Relaxed structures from a DFT study of SiH2Cl2 adsorbed on a free monolayer of h-BN

They can include metastable forms and reference structures, such as a clean host or a free molecule. Learned potentials proposed many of the starting structures, and made any amorphous part.

A slab (B25Cl2H2N25Si), relaxed in r2SCAN+rVV10 with the first atom held:
55
Lattice="12.5026 0 0 -6.2513 10.8276 0 0 0 21" pbc="T T F"
B 0 1.444 5.028
N 1.249 0.723 5.035
N 11.252 0.723 5.033
B 2.5 1.445 5.046
B 10.001 1.444 5.047
N -0.001 2.888 5.034
N 2.5 2.888 5.037
N 10.001 2.888 5.05
B -1.251 3.61 5.047
B 1.25 3.61 5.045
N 6.251 9.384 5.035
B -5.002 10.106 5.045
B 5.001 10.106 5.044
N 3.75 0.723 5.063
N 6.251 0.723 5.074
N 8.751 0.723 5.064
B 5 1.444 5.067
B 7.501 1.444 5.069
N 5 2.888 5.064
N 7.501 2.888 5.068
B 3.75 3.61 5.055
B 6.25 3.61 5.067
B 8.751 3.61 5.062
N -1.251 5.053 5.064
N 1.25 5.053 5.061
N 3.75 5.054 5.064
N 6.251 5.054 5.067
N 8.751 5.054 5.067
B -2.501 5.776 5.068
B 0 5.775 5.068
B 2.5 5.775 5.066
B 5 5.776 5.066
B 7.501 5.776 5.067
N -2.501 7.219 5.073
N -0.001 7.219 5.077
N 2.5 7.219 5.072
N 5 7.219 5.063
N 7.501 7.219 5.063
B -3.752 7.941 5.067
B -1.251 7.941 5.076
B 1.25 7.941 5.076
B 3.75 7.941 5.066
B 6.25 7.941 5.054
N -3.752 9.385 5.062
N -1.251 9.385 5.077
N 1.25 9.385 5.077
N 3.75 9.385 5.06
B -2.502 10.107 5.069
B -0.001 10.106 5.077
B 2.5 10.106 5.068
H 11.091 2.259 7.79
Cl 1.383 2.535 8.414
Cl 5.913 10.493 8.42
Si -0.444 1.681 8.738
H -0.819 1.909 10.144

A slab (B25Cl2H2N25Si), relaxed in r2SCAN+rVV10 with the first atom held:
55
Lattice="12.5026 0 0 -6.2513 10.8276 0 0 0 21" pbc="T T F"
B 0 1.444 5.028
N 1.25 0.722 5.024
N 3.75 0.722 5.021
N 6.251 0.722 5.014
N 8.751 0.722 5.017
N 11.252 0.722 5.022
B 2.5 1.444 5.025
B 5 1.444 5.02
B 7.5 1.444 5.018
B 10.001 1.444 5.024
N -0.001 2.887 5.034
N 2.5 2.888 5.027
N 5 2.888 5.022
N 7.501 2.887 5.026
N 10.001 2.887 5.034
B -1.251 3.61 5.034
B 1.25 3.61 5.029
B 3.75 3.61 5.022
B 6.25 3.61 5.022
B 8.751 3.61 5.03
N -1.251 5.053 5.031
N 1.25 5.053 5.022
N 3.75 5.053 5.014
N 6.251 5.053 5.018
N 8.751 5.053 5.029
B -2.501 5.775 5.028
B 0 5.775 5.023
B 2.5 5.775 5.01
B 5 5.775 5.008
B 7.501 5.775 5.021
N -2.501 7.219 5.023
N 0 7.219 5.014
N 2.5 7.218 4.994
N 5 7.218 4.992
N 7.5 7.219 5.015
B -3.752 7.94 5.018
B -1.251 7.94 5.016
B 1.25 7.941 4.997
B 3.75 7.939 4.998
B 6.25 7.94 5
N -3.751 9.384 5.016
N -1.251 9.384 5.012
N 1.249 9.384 4.983
N 3.75 9.384 5.01
N 6.251 9.384 4.992
B -5.002 10.106 5.011
B -2.501 10.106 5.017
B 0 10.105 5.003
B 2.498 10.105 5.001
B 5.002 10.105 5.006
H 10.06 0.064 7.765
Cl 5.387 8.569 8.39
Cl 2.045 8.707 8.39
Si 3.762 9.763 8.71
H 3.78 10.199 10.116

A slab (B25Cl2H2N25Si), relaxed in r2SCAN+rVV10 with the first atom held:
55
Lattice="12.5026 0 0 -6.2513 10.8276 0 0 0 21" pbc="T T F"
B 0 1.444 5.028
N 1.25 0.722 5.027
N 3.751 0.722 5.021
N 6.251 0.722 5.021
N 8.752 0.722 5.026
N 11.252 0.722 5.031
B 2.5 1.444 5.023
B 5.001 1.444 5.024
B 7.501 1.444 5.027
B 10.002 1.444 5.031
N 0 2.888 5.021
N 2.5 2.888 5.019
N 5.001 2.887 5.029
N 7.501 2.887 5.034
N 10.002 2.888 5.033
B -1.25 3.609 5.025
B 1.25 3.61 5.008
B 3.75 3.609 5.023
B 6.251 3.609 5.033
B 8.752 3.609 5.033
N -1.25 5.054 5.019
N 1.25 5.053 4.985
N 3.75 5.053 5.021
N 6.251 5.053 5.033
N 8.752 5.053 5.031
B -2.501 5.775 5.018
B 0.001 5.774 5.005
B 2.5 5.775 5.006
B 5 5.775 5.028
B 7.501 5.775 5.03
N -2.501 7.219 5.006
N 0 7.219 5.011
N 2.5 7.219 5.01
N 5.001 7.219 5.028
N 7.501 7.219 5.027
B -3.752 7.941 5.016
B -1.251 7.942 5.001
B 1.251 7.942 5.005
B 3.75 7.94 5.021
B 6.25 7.94 5.029
N -3.751 9.384 5.019
N -1.251 9.384 4.996
N 1.25 9.384 4.993
N 3.75 9.384 5.023
N 6.251 9.384 5.03
B -5.002 10.106 5.026
B -2.5 10.106 5.012
B 0 10.105 5.004
B 2.5 10.106 5.014
B 5 10.106 5.029
H -1.597 6.851 7.756
Cl 1.014 5.83 8.398
Cl 0.137 9.06 8.382
Si -0.512 7.151 8.706
H -0.941 7.042 10.111
